Relaxed structures: In0.8125Ga0.1875P/In0.75Ga0.25P0.625Sb0.375 on InP(110)

Each layer is strained to the substrate's lattice, and an alloy is one quasirandom cell.

Bulk In0.75Ga0.25P0.625Sb0.375, strained in its (110) plane (4 Ga, 12 In, 10 P and 6 Sb atoms), relaxed in r2SCAN+rVV10:
32
Lattice="8.3226 0 0 0 11.77 0 0 0 8.6285" pbc="T T T"
In 0.2 0.092 1.024
In 4.028 0.166 1.03
P 2.114 4.251 0.971
In 0.004 5.61 1.04
P 2.164 10.231 0.953
P 6.168 4.339 1.072
In 4.101 5.824 1.055
Sb 6.232 10.3 1.095
In 6.233 2.899 3.14
In 2.203 8.843 3.078
P 0.07 1.532 3.182
P 4.098 1.544 3.184
In 2.097 3.064 3.253
P 4.052 7.126 3.314
Sb 0.059 7.153 3.3
In 6.074 8.64 3.304
In 0.086 0.274 5.415
In 4.092 0.34 5.409
Sb 6.218 4.526 5.408
Ga 3.963 5.946 5.442
Sb 6.212 10.419 5.393
P 2.143 4.384 5.51
Ga 0.227 5.744 5.461
Sb 2.131 10.231 5.475
Ga 2.112 3.038 7.55
Sb 0.107 7.302 7.519
P 3.993 7.253 7.499
In 6.06 8.696 7.502
P 0.157 1.647 7.58
P 4.021 1.647 7.577
In 6.233 2.904 7.646
Ga 2.219 8.815 7.676

A superlattice of the two layers (14 Ga, 50 In, 52 P and 12 Sb atoms), relaxed in r2SCAN:
128
Lattice="8.3226 0 0 0 11.77 0 0 0 33.5097" pbc="T T T"
P 2.105 4.298 0.931
P 2.132 10.189 0.928
In 0.068 11.736 0.875
In 4.13 0.002 0.969
In 4.125 5.847 0.965
P 6.232 10.326 0.997
P 6.214 4.395 1.123
In 0.03 5.756 1.151
P 0.009 1.445 2.983
In 2.131 2.864 3.038
In 6.2 2.863 3.144
P 4.174 7.236 3.131
P 0.001 7.378 3.111
In 2.134 8.798 3.092
In 6.204 8.817 3.06
P 4.16 1.332 3.155
P 2.177 4.474 5.027
Ga 4.175 5.813 5.081
In 8.302 5.822 5.116
P 2.184 10.407 5.094
P 6.14 10.37 5.078
Ga 4.183 11.759 5.112
In 8.304 11.768 5.07
P 6.143 4.386 5.204
P 4.255 1.459 7.017
In 2.11 2.908 7.045
P 4.157 7.235 7.005
P 8.216 1.572 7.081
Ga 6.199 2.912 7.093
P 0.001 7.36 7.117
In 2.117 8.79 7.071
In 6.203 8.775 7.058
P 6.222 4.276 9.06
P 2.084 4.355 9.135
In 4.171 5.807 9.135
In 8.3 5.806 9.13
P 2.088 10.283 9.133
P 6.229 10.257 9.116
In 4.175 11.752 9.12
In 8.302 11.765 9.117
P 8.319 1.468 11.205
In 2.116 2.886 11.211
In 6.204 2.895 11.216
P 8.312 7.345 11.17
In 2.118 8.792 11.218
In 6.203 8.787 11.183
P 4.163 1.358 11.273
P 4.172 7.221 11.289
P 2.177 4.475 13.201
Ga 4.161 5.811 13.245
In 8.315 5.821 13.195
P 2.181 10.398 13.231
P 6.138 10.372 13.175
Ga 4.175 11.756 13.223
P 6.143 4.404 13.291
In 8.304 11.766 13.276
P 4.245 1.472 15.111
In 6.191 8.722 15.102
In 2.12 2.916 15.21
Ga 6.184 2.905 15.172
P 4.135 7.223 15.18
P 0.02 7.367 15.191
In 2.126 8.824 15.233
P 8.225 1.594 15.275
P 6.195 4.268 17.118
In 8.281 5.725 17.124
In 4.085 0.168 17.311
P 2.088 4.363 17.307
In 4.166 5.816 17.34
P 2.112 10.359 17.286
In 0.095 0.143 17.406
Sb 6.227 10.236 17.397
In 6.244 2.977 19.315
In 2.188 8.864 19.332
P 4.104 1.626 19.41
P 0.056 1.603 19.509
In 2.08 3.135 19.54
Sb 0.053 7.137 19.494
P 4.048 7.14 19.586
In 6.08 8.624 19.625
In 4.087 0.392 21.624
Sb 6.208 4.559 21.624
In 0.086 0.299 21.699
Ga 0.224 5.761 21.688
Ga 3.957 5.975 21.713
Sb 2.138 10.262 21.725
Sb 6.202 10.46 21.662
P 2.143 4.413 21.801
Sb 0.103 7.342 23.737
P 0.155 1.677 23.848
P 4.021 1.664 23.822
Ga 2.114 3.057 23.826
P 3.997 7.293 23.759
In 6.058 8.745 23.781
In 6.23 2.934 23.871
Ga 2.219 8.849 23.927
P 2.161 10.256 25.837
In 0.198 0.115 25.905
In 4.032 0.185 25.91
P 2.115 4.295 25.857
P 6.175 4.374 25.93
In 0.006 5.659 25.902
In 4.11 5.856 25.93
Sb 6.236 10.321 26.02
P 0.075 1.573 28.037
In 6.234 2.928 28
In 2.212 8.874 27.965
P 4.099 1.575 28.06
In 2.101 3.104 28.132
Sb 0.07 7.175 28.189
P 4.06 7.152 28.186
In 6.082 8.66 28.236
In 0.083 0.294 30.24
In 4.105 0.395 30.299
Sb 6.214 4.525 30.29
Ga 0.216 5.748 30.348
Ga 3.985 5.974 30.307
Sb 6.208 10.447 30.32
P 2.152 4.408 30.398
Sb 2.147 10.273 30.35
P 4.036 7.307 32.34
P 0.145 1.636 32.41
Ga 2.102 3.039 32.431
Sb 0.094 7.317 32.405
P 4.048 1.655 32.503
Ga 2.216 8.807 32.526
In 6.09 8.8 32.498
In 6.258 2.946 32.565
